Relaxed crystal structures

CaAu5Zn (I-4m2), relaxed in r2SCAN:
{"group": "I-4m2", "cell": {"a": 7.077, "c": 5.283}, "sites": [["Ca", "2a", 0, 0, 0], ["Au", "2c", 0, 0.5, 0.25], ["Au", "8g", 0.3024, 0.3024, 0], ["Zn", "2d", 0, 0.5, 0.75]]}

CaAu5Cd (I-4m2), relaxed in r2SCAN:
{"group": "I-4m2", "cell": {"a": 7.155, "c": 5.45}, "sites": [["Ca", "2a", 0, 0, 0], ["Au", "2c", 0, 0.5, 0.25], ["Au", "8g", 0.3039, 0.3039, 0], ["Cd", "2d", 0, 0.5, 0.75]]}

Rb2Au3Pb (Pmma), relaxed in r2SCAN:
{"group": "Pmma", "cell": {"a": 5.883, "b": 6.858, "c": 8.946}, "sites": [["Rb", "2e", 0.25, 0, 0.3701], ["Rb", "2f", 0.25, 0.5, 0.1284], ["Au", "2a", 0, 0, 0], ["Au", "4k", 0.25, 0.2052, 0.7849], ["Pb", "2f", 0.25, 0.5, 0.577]]}
